Relaxed structures from a DFT study of an adlayer of atomic Si on Si-terminated NiSi2(111)

They can include metastable forms and reference structures, such as a clean host or a free molecule. Learned potentials proposed many of the starting structures, and made any amorphous part.

A slab (Ni36Si84), relaxed in rev-vdW-DF2 with the first 54 atoms held:
120
Lattice="11.5344 0 0 -5.7672 9.9891 0 0 0 27.5" pbc="T T F"
Si 0 2.22 6
Si 3.845 2.22 6
Si 7.69 2.22 6
Si -1.922 5.55 6
Si 1.922 5.55 6
Si 5.767 5.55 6
Si -3.845 8.879 6
Si 0 8.879 6
Si 3.845 8.879 6
Ni 1.922 1.11 6.785
Ni 5.767 1.11 6.785
Ni 9.612 1.11 6.785
Ni 0 4.44 6.785
Ni 3.845 4.44 6.785
Ni 7.69 4.44 6.785
Ni -1.922 7.769 6.785
Ni 1.922 7.769 6.785
Ni 5.767 7.769 6.785
Si 0 0 7.57
Si 3.845 0 7.57
Si 7.69 0 7.57
Si -1.922 3.33 7.57
Si 1.922 3.33 7.57
Si 5.767 3.33 7.57
Si -3.845 6.659 7.57
Si 0 6.659 7.57
Si 3.845 6.659 7.57
Si 1.922 1.11 9.139
Si 5.767 1.11 9.139
Si 9.612 1.11 9.139
Si 0 4.44 9.139
Si 3.845 4.44 9.139
Si 7.69 4.44 9.139
Si -1.922 7.769 9.139
Si 1.922 7.769 9.139
Si 5.767 7.769 9.139
Ni 0 0 9.924
Ni 3.845 0 9.924
Ni 7.69 0 9.924
Ni -1.922 3.33 9.924
Ni 1.922 3.33 9.924
Ni 5.767 3.33 9.924
Ni -3.845 6.659 9.924
Ni 0 6.659 9.924
Ni 3.845 6.659 9.924
Si 0 2.22 10.709
Si 3.845 2.22 10.709
Si 7.69 2.22 10.709
Si -1.922 5.55 10.709
Si 1.922 5.55 10.709
Si 5.767 5.55 10.709
Si -3.845 8.879 10.709
Si 0 8.879 10.709
Si 3.845 8.879 10.709
Si 0.028 0.002 12.274
Si 3.867 0.006 12.282
Si 7.707 0 12.274
Si -1.901 3.306 12.277
Si 1.952 3.309 12.285
Si 5.779 3.311 12.287
Si -3.823 6.64 12.281
Si 0.027 6.636 12.281
Si 3.869 6.635 12.289
Ni -1.899 5.528 13.026
Ni -3.813 8.866 13.027
Ni 0.014 8.865 13.029
Ni 3.867 8.872 13.02
Ni 0.029 2.214 13.051
Ni 3.865 2.206 13.113
Ni 7.7 2.214 13.051
Ni 1.943 5.525 13.079
Ni 5.798 5.526 13.077
Si -1.901 7.745 13.803
Si 1.949 7.774 13.818
Si 5.783 7.775 13.819
Si 1.927 1.086 13.885
Si 5.804 1.087 13.88
Si 9.632 1.106 13.854
Si 0.006 4.413 13.878
Si 3.869 4.424 13.879
Si 7.73 4.414 13.875
Si -1.896 5.458 15.396
Si 1.942 5.473 15.449
Si 5.796 5.475 15.445
Si -3.8 8.856 15.394
Si 0.015 8.855 15.393
Si 3.871 8.87 15.384
Si 0.023 2.189 15.451
Si 3.873 2.182 15.515
Si 7.723 2.19 15.455
Ni 9.644 1.025 16.122
Ni -1.894 7.661 16.073
Ni 1.955 7.721 16.104
Ni 5.787 7.723 16.104
Ni 1.946 1.014 16.192
Ni 5.799 1.015 16.186
Ni 0.002 4.409 16.225
Ni 3.871 4.427 16.235
Ni 7.734 4.415 16.219
Si -3.832 6.673 16.919
Si 0.039 6.669 16.919
Si 3.87 6.67 16.932
Si 1.936 3.216 16.995
Si 5.806 3.214 16.991
Si -1.895 9.955 16.999
Si 7.714 0.133 17.236
Si 0.032 0.155 17.26
Si -1.9 3.52 17.712
Si 1.913 8.039 18.445
Si 5.812 8.04 18.438
Si -1.903 8.084 18.424
Si 9.637 1.221 18.53
Si 0.041 4.734 18.619
Si 7.685 4.736 18.607
Si 3.87 4.773 18.706
Si 5.801 3.461 19.349
Si 1.936 3.464 19.351
Si -3.784 7.024 19.439
Si -0.025 7.022 19.436
Si 3.867 7.064 19.424

A slab (Ni36Si87), relaxed in rev-vdW-DF2 with the first 54 atoms held:
123
Lattice="11.5344 0 0 -5.7672 9.9891 0 0 0 27.5" pbc="T T F"
Si 0 2.22 6
Si 3.845 2.22 6
Si 7.69 2.22 6
Si -1.922 5.55 6
Si 1.922 5.55 6
Si 5.767 5.55 6
Si -3.845 8.879 6
Si 0 8.879 6
Si 3.845 8.879 6
Ni 1.922 1.11 6.785
Ni 5.767 1.11 6.785
Ni 9.612 1.11 6.785
Ni 0 4.44 6.785
Ni 3.845 4.44 6.785
Ni 7.69 4.44 6.785
Ni -1.922 7.769 6.785
Ni 1.922 7.769 6.785
Ni 5.767 7.769 6.785
Si 0 0 7.57
Si 3.845 0 7.57
Si 7.69 0 7.57
Si -1.922 3.33 7.57
Si 1.922 3.33 7.57
Si 5.767 3.33 7.57
Si -3.845 6.659 7.57
Si 0 6.659 7.57
Si 3.845 6.659 7.57
Si 1.922 1.11 9.139
Si 5.767 1.11 9.139
Si 9.612 1.11 9.139
Si 0 4.44 9.139
Si 3.845 4.44 9.139
Si 7.69 4.44 9.139
Si -1.922 7.769 9.139
Si 1.922 7.769 9.139
Si 5.767 7.769 9.139
Ni 0 0 9.924
Ni 3.845 0 9.924
Ni 7.69 0 9.924
Ni -1.922 3.33 9.924
Ni 1.922 3.33 9.924
Ni 5.767 3.33 9.924
Ni -3.845 6.659 9.924
Ni 0 6.659 9.924
Ni 3.845 6.659 9.924
Si 0 2.22 10.709
Si 3.845 2.22 10.709
Si 7.69 2.22 10.709
Si -1.922 5.55 10.709
Si 1.922 5.55 10.709
Si 5.767 5.55 10.709
Si -3.845 8.879 10.709
Si 0 8.879 10.709
Si 3.845 8.879 10.709
Si 3.872 0.002 12.282
Si -1.897 3.316 12.281
Si 1.942 3.315 12.28
Si 5.805 3.313 12.28
Si -3.814 6.648 12.28
Si 0.023 6.646 12.284
Si 3.876 6.642 12.269
Si -5.74 9.984 12.275
Si 1.948 9.98 12.278
Ni 1.952 5.538 13.047
Ni 5.799 5.536 13.044
Ni 3.874 8.861 13.025
Ni 0.017 2.212 13.082
Ni 3.874 2.226 13.074
Ni 7.729 2.206 13.08
Ni -1.894 5.54 13.073
Ni -3.81 8.868 13.052
Ni 0.02 8.863 13.058
Si 1.945 1.097 13.844
Si 5.802 1.095 13.838
Si 1.956 7.769 13.832
Si 5.792 7.766 13.828
Si 9.642 1.071 13.888
Si 0.027 4.432 13.862
Si 3.876 4.444 13.851
Si 7.72 4.425 13.856
Si -1.894 7.765 13.873
Si 3.887 2.214 15.421
Si -1.879 5.525 15.441
Si 1.952 5.511 15.393
Si 5.832 5.505 15.392
Si 3.895 8.842 15.396
Si -3.82 8.879 15.414
Si 0.065 8.875 15.421
Si 0.004 2.188 15.456
Si 7.776 2.178 15.453
Ni 1.959 7.715 16.132
Ni 5.832 7.707 16.128
Ni 9.663 1.002 16.236
Ni 1.956 1.082 16.165
Ni 5.82 1.081 16.159
Ni 0.033 4.432 16.207
Ni 3.893 4.445 16.213
Ni 7.749 4.414 16.201
Ni -1.877 7.755 16.209
Si 3.891 0.022 16.918
Si 1.965 3.314 16.936
Si 5.814 3.308 16.939
Si -3.808 6.645 16.948
Si 0.058 6.658 16.949
Si 9.658 3.219 16.987
Si 3.893 6.692 16.96
Si 0.018 0.051 17.236
Si 7.765 0.058 17.232
Si 1.98 7.985 18.493
Si 5.808 7.976 18.485
Si 1.832 1.244 18.579
Si 5.971 1.247 18.583
Si -0.033 4.68 18.649
Si 3.899 4.666 18.632
Si 7.826 4.679 18.648
Si -1.876 7.987 18.618
Si 3.905 0.268 19.42
Si -1.871 3.323 19.365
Si 1.925 3.531 19.441
Si 5.875 3.531 19.44
Si -3.829 6.932 19.517
Si 0.08 6.937 19.518
Si 3.894 6.958 19.524

A slab (Ni36Si87), relaxed in rev-vdW-DF2 with the first 54 atoms held:
123
Lattice="11.5344 0 0 -5.7672 9.9891 0 0 0 27.5" pbc="T T F"
Si 0 2.22 6
Si 3.845 2.22 6
Si 7.69 2.22 6
Si -1.922 5.55 6
Si 1.922 5.55 6
Si 5.767 5.55 6
Si -3.845 8.879 6
Si 0 8.879 6
Si 3.845 8.879 6
Ni 1.922 1.11 6.785
Ni 5.767 1.11 6.785
Ni 9.612 1.11 6.785
Ni 0 4.44 6.785
Ni 3.845 4.44 6.785
Ni 7.69 4.44 6.785
Ni -1.922 7.769 6.785
Ni 1.922 7.769 6.785
Ni 5.767 7.769 6.785
Si 0 0 7.57
Si 3.845 0 7.57
Si 7.69 0 7.57
Si -1.922 3.33 7.57
Si 1.922 3.33 7.57
Si 5.767 3.33 7.57
Si -3.845 6.659 7.57
Si 0 6.659 7.57
Si 3.845 6.659 7.57
Si 1.922 1.11 9.139
Si 5.767 1.11 9.139
Si 9.612 1.11 9.139
Si 0 4.44 9.139
Si 3.845 4.44 9.139
Si 7.69 4.44 9.139
Si -1.922 7.769 9.139
Si 1.922 7.769 9.139
Si 5.767 7.769 9.139
Ni 0 0 9.924
Ni 3.845 0 9.924
Ni 7.69 0 9.924
Ni -1.922 3.33 9.924
Ni 1.922 3.33 9.924
Ni 5.767 3.33 9.924
Ni -3.845 6.659 9.924
Ni 0 6.659 9.924
Ni 3.845 6.659 9.924
Si 0 2.22 10.709
Si 3.845 2.22 10.709
Si 7.69 2.22 10.709
Si -1.922 5.55 10.709
Si 1.922 5.55 10.709
Si 5.767 5.55 10.709
Si -3.845 8.879 10.709
Si 0 8.879 10.709
Si 3.845 8.879 10.709
Si 0.022 0.014 12.272
Si 3.867 0.014 12.272
Si 7.712 0.014 12.272
Si -1.9 3.299 12.284
Si 1.945 3.299 12.284
Si 5.789 3.299 12.284
Si -3.821 6.67 12.288
Si 0.024 6.67 12.288
Si 3.868 6.67 12.288
Ni -1.897 5.531 13.036
Ni 1.948 5.531 13.036
Ni 5.793 5.531 13.036
Ni -3.822 8.908 13.032
Ni 0.023 8.908 13.032
Ni 3.868 8.908 13.032
Ni 0.025 2.214 13.1
Ni 3.87 2.214 13.1
Ni 7.715 2.214 13.1
Si -1.899 7.806 13.8
Si 1.946 7.807 13.8
Si 5.791 7.807 13.8
Si 0.027 4.427 13.87
Si 3.871 4.428 13.87
Si 7.716 4.428 13.87
Si 1.949 1.103 13.951
Si 5.794 1.103 13.951
Si 9.639 1.103 13.952
Si -1.884 5.474 15.376
Si 1.96 5.474 15.376
Si 5.806 5.474 15.376
Si 0.041 2.169 15.478
Si 3.886 2.17 15.478
Si 7.731 2.17 15.478
Si -3.8 8.912 15.456
Si 0.045 8.912 15.456
Si 3.89 8.912 15.456
Ni -1.876 7.631 16.029
Ni 1.969 7.631 16.029
Ni 5.814 7.631 16.029
Ni 0.038 4.408 16.225
Ni 3.883 4.409 16.225
Ni 7.728 4.408 16.225
Ni 1.968 1.111 16.316
Ni 5.813 1.111 16.316
Ni 9.658 1.111 16.316
Si -3.8 6.716 16.849
Si 0.045 6.716 16.849
Si 3.89 6.716 16.849
Si -1.885 3.379 17.028
Si 1.96 3.379 17.027
Si 5.805 3.379 17.026
Si 0.04 0.487 17.774
Si 3.885 0.487 17.773
Si 7.729 0.487 17.773
Si -1.878 8.159 18.296
Si 1.967 8.159 18.296
Si 5.812 8.159 18.296
Si 0.043 4.885 18.62
Si 3.888 4.886 18.62
Si 7.734 4.885 18.62
Si 1.96 1.519 18.8
Si 5.805 1.518 18.8
Si 9.65 1.519 18.799
Si -3.801 7.202 19.381
Si 0.044 7.202 19.381
Si 3.889 7.203 19.382
Si -1.878 3.832 19.594
Si 1.966 3.832 19.591
Si 5.811 3.832 19.59

A slab (Ni36Si87), relaxed in rev-vdW-DF2 with the first 54 atoms held:
123
Lattice="11.5344 0 0 -5.7672 9.9891 0 0 0 27.5" pbc="T T F"
Si 0 2.22 6
Si 3.845 2.22 6
Si 7.69 2.22 6
Si -1.922 5.55 6
Si 1.922 5.55 6
Si 5.767 5.55 6
Si -3.845 8.879 6
Si 0 8.879 6
Si 3.845 8.879 6
Ni 1.922 1.11 6.785
Ni 5.767 1.11 6.785
Ni 9.612 1.11 6.785
Ni 0 4.44 6.785
Ni 3.845 4.44 6.785
Ni 7.69 4.44 6.785
Ni -1.922 7.769 6.785
Ni 1.922 7.769 6.785
Ni 5.767 7.769 6.785
Si 0 0 7.57
Si 3.845 0 7.57
Si 7.69 0 7.57
Si -1.922 3.33 7.57
Si 1.922 3.33 7.57
Si 5.767 3.33 7.57
Si -3.845 6.659 7.57
Si 0 6.659 7.57
Si 3.845 6.659 7.57
Si 1.922 1.11 9.139
Si 5.767 1.11 9.139
Si 9.612 1.11 9.139
Si 0 4.44 9.139
Si 3.845 4.44 9.139
Si 7.69 4.44 9.139
Si -1.922 7.769 9.139
Si 1.922 7.769 9.139
Si 5.767 7.769 9.139
Ni 0 0 9.924
Ni 3.845 0 9.924
Ni 7.69 0 9.924
Ni -1.922 3.33 9.924
Ni 1.922 3.33 9.924
Ni 5.767 3.33 9.924
Ni -3.845 6.659 9.924
Ni 0 6.659 9.924
Ni 3.845 6.659 9.924
Si 0 2.22 10.709
Si 3.845 2.22 10.709
Si 7.69 2.22 10.709
Si -1.922 5.55 10.709
Si 1.922 5.55 10.709
Si 5.767 5.55 10.709
Si -3.845 8.879 10.709
Si 0 8.879 10.709
Si 3.845 8.879 10.709
Si -1.9 3.309 12.282
Si 1.95 3.312 12.272
Si 5.786 3.311 12.269
Si -3.823 6.637 12.284
Si 0.028 6.638 12.284
Si 3.869 6.651 12.283
Si -5.748 9.972 12.278
Si -1.898 9.966 12.28
Si 1.945 9.97 12.276
Ni 0.043 2.199 13.048
Ni 3.869 2.201 13.041
Ni 7.696 2.196 13.044
Ni -1.896 5.534 13.072
Ni 1.962 5.529 13.062
Ni 5.78 5.526 13.063
Ni -3.826 8.858 13.054
Ni 0.03 8.853 13.052
Ni 3.867 8.864 13.088
Si 9.638 1.117 13.831
Si 0.03 4.416 13.838
Si 7.713 4.413 13.831
Si 1.961 1.083 13.863
Si 5.781 1.079 13.852
Si 3.869 4.401 13.864
Si 1.944 7.747 13.861
Si 5.795 7.749 13.851
Si -1.896 7.756 13.869
Si 0.054 2.186 15.413
Si 3.892 2.155 15.405
Si 7.725 2.189 15.404
Si -1.879 5.478 15.438
Si 1.986 5.522 15.419
Si 5.789 5.525 15.415
Si -3.803 8.843 15.421
Si 0.054 8.843 15.423
Si 3.886 8.895 15.456
Ni 9.656 1.163 16.139
Ni 2.001 1.046 16.197
Ni 5.798 1.046 16.179
Ni 0.067 4.407 16.155
Ni 3.887 4.388 16.215
Ni 7.712 4.408 16.154
Ni 1.969 7.732 16.196
Ni 5.814 7.745 16.183
Ni -1.869 7.766 16.199
Si -3.802 6.613 16.93
Si 0.043 6.608 16.945
Si 3.89 6.634 16.927
Si -0.011 0.02 16.955
Si 7.789 0.01 16.959
Si 1.95 3.258 16.976
Si 5.814 3.257 16.961
Si 9.641 3.237 17.254
Si -1.894 9.919 17.327
Si -0.008 4.216 18.537
Si 7.741 4.208 18.544
Si 1.956 0.836 18.614
Si 5.781 0.859 18.574
Si 3.854 4.255 18.625
Si -1.923 7.709 18.597
Si 1.886 7.68 18.628
Si 5.803 7.691 18.614
Si 5.569 9.972 19.341
Si -0.034 6.466 19.447
Si 3.846 6.51 19.434
Si 7.712 6.468 19.438
Si 2.13 9.954 19.355
Si 1.914 3.083 19.493
Si 5.793 3.094 19.485

A slab (Ni36Si87), relaxed in rev-vdW-DF2 with the first 54 atoms held:
123
Lattice="11.5344 0 0 -5.7672 9.9891 0 0 0 27.5" pbc="T T F"
Si 0 2.22 6
Si 3.845 2.22 6
Si 7.69 2.22 6
Si -1.922 5.55 6
Si 1.922 5.55 6
Si 5.767 5.55 6
Si -3.845 8.879 6
Si 0 8.879 6
Si 3.845 8.879 6
Ni 1.922 1.11 6.785
Ni 5.767 1.11 6.785
Ni 9.612 1.11 6.785
Ni 0 4.44 6.785
Ni 3.845 4.44 6.785
Ni 7.69 4.44 6.785
Ni -1.922 7.769 6.785
Ni 1.922 7.769 6.785
Ni 5.767 7.769 6.785
Si 0 0 7.57
Si 3.845 0 7.57
Si 7.69 0 7.57
Si -1.922 3.33 7.57
Si 1.922 3.33 7.57
Si 5.767 3.33 7.57
Si -3.845 6.659 7.57
Si 0 6.659 7.57
Si 3.845 6.659 7.57
Si 1.922 1.11 9.139
Si 5.767 1.11 9.139
Si 9.612 1.11 9.139
Si 0 4.44 9.139
Si 3.845 4.44 9.139
Si 7.69 4.44 9.139
Si -1.922 7.769 9.139
Si 1.922 7.769 9.139
Si 5.767 7.769 9.139
Ni 0 0 9.924
Ni 3.845 0 9.924
Ni 7.69 0 9.924
Ni -1.922 3.33 9.924
Ni 1.922 3.33 9.924
Ni 5.767 3.33 9.924
Ni -3.845 6.659 9.924
Ni 0 6.659 9.924
Ni 3.845 6.659 9.924
Si 0 2.22 10.709
Si 3.845 2.22 10.709
Si 7.69 2.22 10.709
Si -1.922 5.55 10.709
Si 1.922 5.55 10.709
Si 5.767 5.55 10.709
Si -3.845 8.879 10.709
Si 0 8.879 10.709
Si 3.845 8.879 10.709
Si -1.894 3.333 12.285
Si 1.952 3.323 12.282
Si 5.796 3.315 12.275
Si -3.82 6.649 12.275
Si 0.025 6.666 12.27
Si 3.868 6.654 12.277
Si -5.732 9.975 12.29
Si -1.879 9.969 12.272
Si 1.943 9.971 12.289
Ni 3.881 2.197 13.036
Ni 5.786 5.533 13.047
Ni -1.881 5.565 13.046
Ni 1.944 5.55 13.036
Ni -3.788 8.868 13.047
Ni 0.034 2.214 13.059
Ni 7.722 2.199 13.061
Ni 0.03 8.867 13.112
Ni 3.871 8.873 13.067
Si 1.962 1.084 13.849
Si 0.022 4.445 13.849
Si 3.87 4.426 13.815
Si 7.729 4.446 13.815
Si 5.82 7.757 13.819
Si 5.795 1.106 13.871
Si 9.658 1.106 13.859
Si -1.9 7.755 13.934
Si 1.959 7.751 13.869
Si 0.099 2.228 15.421
Si 3.891 2.179 15.395
Si 7.732 2.169 15.417
Si 1.951 5.537 15.395
Si 5.816 5.535 15.433
Si -1.934 5.561 15.433
Si -3.8 8.791 15.434
Si 3.861 8.873 15.425
Si 0.03 8.848 15.479
Ni 1.984 1.064 16.148
Ni 7.728 4.343 16.097
Ni 3.801 4.365 16.085
Ni 5.747 7.784 16.106
Ni 5.818 1.1 16.223
Ni 9.684 1.109 16.203
Ni 0.041 4.433 16.154
Ni 1.98 7.741 16.223
Ni -1.92 7.725 16.34
Si -1.878 3.351 16.903
Si 5.754 3.405 16.902
Si 3.94 6.54 16.903
Si -5.695 9.96 16.903
Si 1.979 9.975 16.948
Si 3.903 0.004 17
Si 0.062 6.639 17.002
Si 2.025 3.358 17.197
Si -3.454 6.872 18.031
Si 2.161 1.277 18.517
Si 0.3 4.539 18.537
Si 7.872 4.528 18.471
Si 5.943 7.863 18.491
Si 9.851 1.244 18.631
Si 6.029 1.405 18.667
Si 2.329 7.824 18.668
Si -1.54 7.978 18.796
Si 5.742 3.76 19.27
Si 4.217 6.391 19.274
Si 0.279 0.104 19.432
Si 7.911 0.114 19.426
Si -1.681 3.521 19.426
Si 4.106 0.283 19.548
Si 0.388 6.733 19.542

A slab (Ni36Si90), relaxed in rev-vdW-DF2 with the first 54 atoms held:
126
Lattice="11.5344 0 0 -5.7672 9.9891 0 0 0 27.5" pbc="T T F"
Si 0 2.22 6
Si 3.845 2.22 6
Si 7.69 2.22 6
Si -1.922 5.55 6
Si 1.922 5.55 6
Si 5.767 5.55 6
Si -3.845 8.879 6
Si 0 8.879 6
Si 3.845 8.879 6
Ni 1.922 1.11 6.785
Ni 5.767 1.11 6.785
Ni 9.612 1.11 6.785
Ni 0 4.44 6.785
Ni 3.845 4.44 6.785
Ni 7.69 4.44 6.785
Ni -1.922 7.769 6.785
Ni 1.922 7.769 6.785
Ni 5.767 7.769 6.785
Si 0 0 7.57
Si 3.845 0 7.57
Si 7.69 0 7.57
Si -1.922 3.33 7.57
Si 1.922 3.33 7.57
Si 5.767 3.33 7.57
Si -3.845 6.659 7.57
Si 0 6.659 7.57
Si 3.845 6.659 7.57
Si 1.922 1.11 9.139
Si 5.767 1.11 9.139
Si 9.612 1.11 9.139
Si 0 4.44 9.139
Si 3.845 4.44 9.139
Si 7.69 4.44 9.139
Si -1.922 7.769 9.139
Si 1.922 7.769 9.139
Si 5.767 7.769 9.139
Ni 0 0 9.924
Ni 3.845 0 9.924
Ni 7.69 0 9.924
Ni -1.922 3.33 9.924
Ni 1.922 3.33 9.924
Ni 5.767 3.33 9.924
Ni -3.845 6.659 9.924
Ni 0 6.659 9.924
Ni 3.845 6.659 9.924
Si 0 2.22 10.709
Si 3.845 2.22 10.709
Si 7.69 2.22 10.709
Si -1.922 5.55 10.709
Si 1.922 5.55 10.709
Si 5.767 5.55 10.709
Si -3.845 8.879 10.709
Si 0 8.879 10.709
Si 3.845 8.879 10.709
Si -1.898 3.316 12.278
Si 1.947 3.316 12.278
Si 5.792 3.316 12.278
Si -3.821 6.646 12.278
Si 0.024 6.646 12.278
Si 3.869 6.646 12.278
Si -5.743 9.975 12.278
Si -1.898 9.975 12.278
Si 1.947 9.975 12.278
Ni 0.024 2.206 13.067
Ni 3.869 2.206 13.067
Ni 7.714 2.206 13.067
Ni -1.898 5.536 13.067
Ni 1.946 5.536 13.067
Ni 5.791 5.536 13.067
Ni -3.821 8.866 13.067
Ni 0.024 8.866 13.067
Ni 3.869 8.866 13.067
Si 1.947 1.096 13.864
Si 5.792 1.096 13.864
Si 9.637 1.096 13.864
Si 0.025 4.425 13.864
Si 3.87 4.425 13.864
Si 7.715 4.425 13.864
Si -1.897 7.755 13.864
Si 1.947 7.755 13.864
Si 5.792 7.755 13.864
Si 0.041 2.196 15.42
Si 3.886 2.196 15.419
Si 7.73 2.196 15.419
Si -1.881 5.526 15.42
Si 1.963 5.526 15.419
Si 5.808 5.526 15.42
Si -3.804 8.856 15.419
Si 0.041 8.856 15.419
Si 3.886 8.856 15.419
Ni 1.971 1.082 16.225
Ni 5.815 1.082 16.225
Ni 9.66 1.082 16.224
Ni 0.048 4.412 16.225
Ni 3.893 4.412 16.225
Ni 7.738 4.412 16.224
Ni -1.874 7.742 16.224
Ni 1.97 7.742 16.225
Ni 5.815 7.742 16.224
Si -1.878 3.304 16.972
Si 1.967 3.304 16.973
Si 5.812 3.304 16.972
Si -3.8 6.634 16.971
Si 0.045 6.634 16.972
Si 3.889 6.634 16.972
Si -5.723 9.964 16.972
Si -1.878 9.963 16.973
Si 1.967 9.964 16.973
Si 1.871 1.142 18.639
Si 5.715 1.141 18.639
Si 9.56 1.142 18.639
Si -0.051 4.471 18.638
Si 3.793 4.471 18.639
Si 7.638 4.471 18.639
Si -1.974 7.801 18.639
Si 1.871 7.802 18.639
Si 5.715 7.801 18.639
Si 3.797 0.03 19.591
Si 7.642 0.03 19.591
Si 11.487 0.03 19.59
Si 1.875 3.359 19.592
Si 5.719 3.358 19.59
Si 9.565 3.36 19.59
Si -0.047 6.689 19.59
Si 3.797 6.689 19.59
Si 7.642 6.689 19.59

A slab (Ni36Si91), relaxed in rev-vdW-DF2 with the first 54 atoms held:
127
Lattice="11.5344 0 0 -5.7672 9.9891 0 0 0 27.5" pbc="T T F"
Si 0 2.22 6
Si 3.845 2.22 6
Si 7.69 2.22 6
Si -1.922 5.55 6
Si 1.922 5.55 6
Si 5.767 5.55 6
Si -3.845 8.879 6
Si 0 8.879 6
Si 3.845 8.879 6
Ni 1.922 1.11 6.785
Ni 5.767 1.11 6.785
Ni 9.612 1.11 6.785
Ni 0 4.44 6.785
Ni 3.845 4.44 6.785
Ni 7.69 4.44 6.785
Ni -1.922 7.769 6.785
Ni 1.922 7.769 6.785
Ni 5.767 7.769 6.785
Si 0 0 7.57
Si 3.845 0 7.57
Si 7.69 0 7.57
Si -1.922 3.33 7.57
Si 1.922 3.33 7.57
Si 5.767 3.33 7.57
Si -3.845 6.659 7.57
Si 0 6.659 7.57
Si 3.845 6.659 7.57
Si 1.922 1.11 9.139
Si 5.767 1.11 9.139
Si 9.612 1.11 9.139
Si 0 4.44 9.139
Si 3.845 4.44 9.139
Si 7.69 4.44 9.139
Si -1.922 7.769 9.139
Si 1.922 7.769 9.139
Si 5.767 7.769 9.139
Ni 0 0 9.924
Ni 3.845 0 9.924
Ni 7.69 0 9.924
Ni -1.922 3.33 9.924
Ni 1.922 3.33 9.924
Ni 5.767 3.33 9.924
Ni -3.845 6.659 9.924
Ni 0 6.659 9.924
Ni 3.845 6.659 9.924
Si 0 2.22 10.709
Si 3.845 2.22 10.709
Si 7.69 2.22 10.709
Si -1.922 5.55 10.709
Si 1.922 5.55 10.709
Si 5.767 5.55 10.709
Si -3.845 8.879 10.709
Si 0 8.879 10.709
Si 3.845 8.879 10.709
Si -1.911 3.324 12.283
Si 1.951 3.324 12.284
Si 5.788 3.323 12.279
Si -3.829 6.645 12.279
Si 0.019 6.635 12.264
Si 3.867 6.647 12.279
Si -5.748 9.969 12.284
Si -1.914 9.984 12.266
Si 1.953 9.985 12.264
Ni 0.02 2.21 13.036
Ni 0.02 8.868 12.987
Ni 3.874 2.205 13.091
Ni 7.702 2.208 13.093
Ni -1.907 5.545 13.093
Ni 1.942 5.546 13.091
Ni 5.785 5.539 13.075
Ni -3.818 8.862 13.09
Ni 3.858 8.865 13.091
Si 1.931 1.105 13.86
Si 5.788 1.098 13.896
Si 9.639 1.106 13.864
Si 0.018 4.421 13.865
Si 3.869 4.432 13.886
Si 7.702 4.433 13.889
Si -1.903 7.757 13.895
Si 1.942 7.759 13.893
Si 5.785 7.752 13.885
Si 0.023 8.863 15.229
Si 0.016 2.215 15.373
Si 5.793 5.535 15.442
Si -3.819 8.864 15.449
Si 3.862 8.86 15.449
Si 3.873 2.205 15.45
Si 7.703 2.2 15.453
Si -1.899 5.549 15.453
Si 1.949 5.547 15.45
Ni 1.88 1.136 16.213
Ni 9.691 1.126 16.224
Ni 0.027 4.372 16.225
Ni 5.792 1.056 16.323
Ni 3.876 4.426 16.256
Ni 7.719 4.422 16.264
Ni -1.866 7.774 16.32
Ni 1.917 7.773 16.321
Ni 5.794 7.751 16.255
Si 3.689 0.088 17.034
Si 7.876 0.069 17.039
Si -1.894 3.316 16.996
Si 1.946 3.321 16.996
Si 5.791 3.297 17.027
Si 0.031 6.474 17.043
Si -3.806 6.655 17.023
Si 3.857 6.653 17.021
Si -5.745 9.974 16.995
Si -0.011 8.904 17.686
Si 1.827 1.167 18.665
Si 9.64 1.163 18.673
Si -0.03 4.39 18.673
Si 3.792 4.457 18.66
Si 7.663 4.457 18.666
Si 5.727 7.81 18.66
Si 5.741 1.162 18.911
Si -1.969 7.771 18.891
Si 1.907 7.778 18.892
Si 11.508 0.021 19.664
Si 3.717 0.073 19.686
Si 7.773 0.079 19.706
Si 1.893 3.344 19.665
Si 5.727 3.435 19.672
Si 9.577 3.351 19.665
Si -0.027 6.55 19.704
Si 3.882 6.64 19.661
Si 7.589 6.649 19.662
